Relaxed crystal structures

Ag3NbSe4 (I-42m), relaxed in r2SCAN+rVV10:
{"group": "I-42m", "cell": {"a": 6.004, "c": 11.651}, "sites": [["Nb", "2a", 0, 0, 0], ["Ag", "2b", 0, 0, 0.5], ["Ag", "4d", 0, 0.5, 0.25], ["Se", "8i", 0.2338, 0.2338, 0.1187]]}

KAg2NbSe4 (I-42m), relaxed in r2SCAN+rVV10:
{"group": "I-42m", "cell": {"a": 7.105, "c": 8.631}, "sites": [["Nb", "2a", 0, 0, 0], ["K", "2b", 0, 0, 0.5], ["Ag", "4d", 0, 0.5, 0.25], ["Se", "8i", 0.1978, 0.1978, 0.1587]]}

Ag3NbSe3S (R3m), relaxed in r2SCAN+rVV10:
{"group": "R3m", "cell": {"a": 8.494, "c": 10.828}, "sites": [["Nb", "3a", 0, 0, 0], ["S", "3a", 0, 0, 0.2152], ["Se", "9b", -0.16, 0.16, -0.0749], ["Ag", "9b", -0.1664, 0.1664, 0.1669]]}

AgZnNbSe4 (P-42m), relaxed in r2SCAN+rVV10:
{"group": "P-42m", "cell": {"a": 5.576, "c": 6.291}, "sites": [["Nb", "1a", 0, 0, 0], ["Ag", "1c", 0, 0, 0.5], ["Zn", "1d", 0.5, 0.5, 0], ["Se", "4n", 0.2486, 0.2486, 0.2263]]}
